Relaxed structures from a DFT study of the reaction NH2* + H* → NH3(g) (recombinative desorption) at two neighbouring top atoms (Ga-NH2 and Ga-H) on otherwise H-covered GaN(0001), strained by −1.5% in its plane

They can include metastable forms and reference structures, such as a clean host or a free molecule. Learned potentials proposed many of the starting structures, and made any amorphous part.

A slab (B3F9Ga48H19N49), relaxed in r2SCAN+rVV10 with the first 45 atoms held:
128
Lattice="10.84 0 0 -5.42 9.3877 0 0 0 25" pbc="T T F"
F 3.035 1.156 6
F 8.321 2.051 6
F -0.517 3.052 6
F -2.385 4.285 6
F 2.901 5.18 6
F 4.903 6.181 6
F 3.035 7.414 6
F -2.519 8.31 6
F -0.517 9.31 6
B 3.613 0 6.457
B -1.807 3.129 6.457
B 3.613 6.258 6.457
H 9.033 0 6.987
H 0.903 1.565 6.987
H 6.323 1.565 6.987
H 3.613 3.129 6.987
H 0.903 4.694 6.987
H 6.323 4.694 6.987
H -1.807 6.258 6.987
H -4.517 7.823 6.987
H 0.903 7.823 6.987
N 3.613 0 7.997
N 9.033 0 7.997
N 0.903 1.565 7.997
N 6.323 1.565 7.997
N -1.807 3.129 7.997
N 3.613 3.129 7.997
N 0.903 4.694 7.997
N 6.323 4.694 7.997
N -1.807 6.258 7.997
N 3.613 6.258 7.997
N -4.517 7.823 7.997
N 0.903 7.823 7.997
Ga 1.807 0 8.642
Ga 7.227 0 8.642
Ga -0.903 1.565 8.642
Ga 4.517 1.565 8.642
Ga 1.807 3.129 8.642
Ga 7.227 3.129 8.642
Ga -0.903 4.694 8.642
Ga 4.517 4.694 8.642
Ga -3.613 6.258 8.642
Ga 1.807 6.258 8.642
Ga -0.903 7.823 8.642
Ga 4.517 7.823 8.642
N 4.519 1.568 10.581
N 9.937 1.561 10.585
N 1.802 3.129 10.57
N 7.225 3.141 10.581
N -0.902 4.707 10.59
N 4.519 4.694 10.585
N -3.609 6.259 10.579
N 1.805 6.261 10.593
N -0.901 7.815 10.578
N 4.522 7.818 10.589
N -3.624 9.385 10.577
N 1.808 9.376 10.565
Ga 0.905 1.561 11.25
Ga 6.337 1.562 11.22
Ga -1.803 3.136 11.244
Ga 3.609 3.134 11.241
Ga -1.812 9.378 11.232
Ga 3.613 9.38 11.243
Ga 0.903 4.694 11.253
Ga 6.319 4.701 11.258
Ga -1.806 6.268 11.273
Ga 3.614 6.256 11.263
Ga -4.513 7.823 11.263
Ga 0.893 7.822 11.263
N 6.363 1.555 13.135
N 0.908 1.561 13.182
N -1.8 3.144 13.207
N 3.6 3.128 13.174
N 0.908 4.689 13.19
N 6.311 4.706 13.202
N 3.613 6.248 13.24
N -1.812 6.28 13.218
N -4.506 7.82 13.199
N 0.879 7.828 13.203
N -1.817 9.376 13.168
N 3.61 9.372 13.173
Ga 4.549 1.552 13.748
Ga 9.943 1.539 13.818
Ga 7.203 3.13 13.823
Ga 1.808 0.002 13.88
Ga 1.798 3.12 13.878
Ga 4.518 4.65 13.878
Ga -0.887 4.733 13.855
Ga -3.616 6.261 13.915
Ga 1.77 6.267 13.856
Ga -0.919 7.849 13.929
Ga 4.539 7.841 13.857
Ga 1.81 9.38 13.873
N 4.621 1.566 15.62
N 1.786 0.02 15.815
N 9.915 1.534 15.766
N 1.788 3.11 15.808
N 7.211 3.15 15.78
N -0.875 4.742 15.826
N 1.763 6.267 15.815
N 7.216 6.25 15.83
N 4.538 7.829 15.82
N 1.823 9.368 15.781
N 4.492 4.614 15.908
N -0.938 7.883 15.893
Ga -1.797 3.146 16.082
Ga 3.6 6.249 16.128
Ga 3.601 0.147 16.417
Ga 3.589 2.95 16.427
Ga 6.359 1.544 16.473
Ga 0.851 1.561 16.547
Ga 0.928 4.678 16.586
Ga 6.344 4.701 16.603
Ga -1.831 6.293 16.609
Ga -4.488 7.823 16.584
Ga 0.892 7.862 16.59
Ga 3.585 9.377 16.57
N 3.488 1.556 17.95
H 6.308 1.581 18.032
H 9.033 0.017 18.118
H 0.699 1.602 18.094
H 0.988 4.67 18.139
H -4.499 7.845 18.137
H 0.95 7.846 18.141
H 6.336 4.631 18.154
H -1.819 6.232 18.159
H 4.349 1.554 18.495
H 2.707 1.549 18.6
